Relaxed surfaces of AgYTe2 (P-421m)

Miller indices refer to the conventional cell with roughly a = 7.1 Å, c = 4.6 Å. A slab's termination, or an adsorbate's site, needn't be the most stable one. Unless it was free, the lattice is the bulk crystal's, which may come from another functional.

A (001) slab (6 Ag, 12 Te and 6 Y atoms), relaxed in r2SCAN:
24
Lattice="7.1612 0 0 0 7.1612 0 0 0 27.2649" pbc="T T F"
Te 2.025 1.555 7.554
Te 5.136 5.606 7.554
Y 0 3.581 8.433
Ag 0 0 8.935
Ag 3.581 3.581 8.935
Y 3.581 0 9.693
Te 5.648 2.068 10.403
Te 1.513 5.093 10.403
Te 2.126 1.455 12.268
Te 5.036 5.706 12.268
Y 0 3.581 12.787
Ag 0 0 13.632
Ag 3.581 3.581 13.632
Y 3.581 0 14.478
Te 5.706 2.126 14.997
Te 1.455 5.036 14.997
Te 2.068 1.513 16.861
Te 5.093 5.648 16.861
Y 0 3.581 17.572
Ag 0 0 18.33
Ag 3.581 3.581 18.33
Y 3.581 0 18.832
Te 5.606 2.025 19.711
Te 1.555 5.136 19.711

A (102) slab (10 Ag, 20 Te and 10 Y atoms), relaxed in r2SCAN:
40
Lattice="7.1612 0 0 0 15.0638 0 0 0 26.8894" pbc="T T F"
Te 5.697 11.203 7.737
Te 1.623 7.336 8.826
Te 4.834 0.406 8.865
Ag 3.819 12.924 9.042
Y 3.614 9.537 9.129
Ag 7.145 9.56 9.564
Y 6.837 13.434 9.581
Te 5.707 4.514 9.691
Te 1.963 11.536 10.522
Ag 3.608 6.251 10.613
Y 3.802 2.531 10.874
Te 1.363 0.583 11.049
Y 0.122 6.471 11.382
Te 5.128 8.657 11.46
Ag 7.104 3.054 11.689
Te 5.63 12.777 12.247
Te 2.208 4.63 12.534
Ag 3.484 14.719 12.786
Y 3.588 10.737 13.21
Te 1.465 8.637 13.378
Te 5.046 1.999 13.512
Y 0.007 14.963 13.679
Ag 7.064 10.982 14.104
Te 5.789 6.007 14.356
Te 2.05 12.923 14.642
Ag 3.524 7.582 15.201
Te 1.547 1.979 15.429
Y 3.703 4.165 15.508
Te 4.943 10.054 15.841
Y 0.222 8.105 16.015
Ag 0.027 4.386 16.276
Te 5.544 14.165 16.367
Te 2.126 6.123 17.198
Ag 3.565 1.077 17.325
Y 3.256 12.266 17.308
Y 0.034 1.099 17.761
Ag 0.239 12.777 17.847
Te 1.253 10.231 18.025
Te 5.203 3.3 18.063
Te 2.117 14.498 19.152

A (100) slab (4 Ag, 8 Te and 4 Y atoms), relaxed in r2SCAN:
16
Lattice="4.6678 0 0 0 7.1612 0 0 0 28.9336" pbc="T T F"
Te 3.522 5.788 7.381
Y 1.175 6.8 9.001
Ag 3.769 4.139 9.519
Te 3.504 1.438 10.285
Te 1.255 4.969 11.339
Ag 0.064 0.1 12.532
Y 3.63 3.34 12.692
Te 1.268 2.05 14.196
Te 3.4 5.63 14.737
Y 1.038 6.921 16.242
Ag 4.603 3.68 16.402
Te 3.413 1.389 17.594
Te 1.163 5.019 18.648
Ag 0.899 0.558 19.414
Y 3.493 3.219 19.932
Te 1.146 2.207 21.552

A (101) slab (6 Ag, 12 Te and 6 Y atoms), relaxed in r2SCAN:
24
Lattice="7.1612 0 0 0 8.5481 0 0 0 25.6996" pbc="T T F"
Te 5.821 6.168 7.584
Te 4.887 1.968 7.817
Ag 3.908 8.04 8.493
Y 6.953 0.152 8.937
Y 3.816 4.529 9.14
Ag 7.054 5.071 9.845
Te 1.412 2.652 9.908
Te 2.07 6.947 10.199
Te 5.687 0.18 11.659
Ag 3.522 2.144 11.781
Te 5.006 4.61 11.867
Y 7.138 2.652 12.651
Y 3.557 7.093 13.049
Te 1.425 5.135 13.832
Ag 7.103 7.601 13.918
Te 2.107 1.017 14.041
Te 5.65 2.798 15.501
Te 4.993 7.093 15.792
Ag 3.474 4.674 15.854
Y 0.236 5.216 16.559
Y 3.373 1.045 16.763
Ag 0.327 1.705 17.207
Te 1.306 7.777 17.883
Te 2.241 3.577 18.115
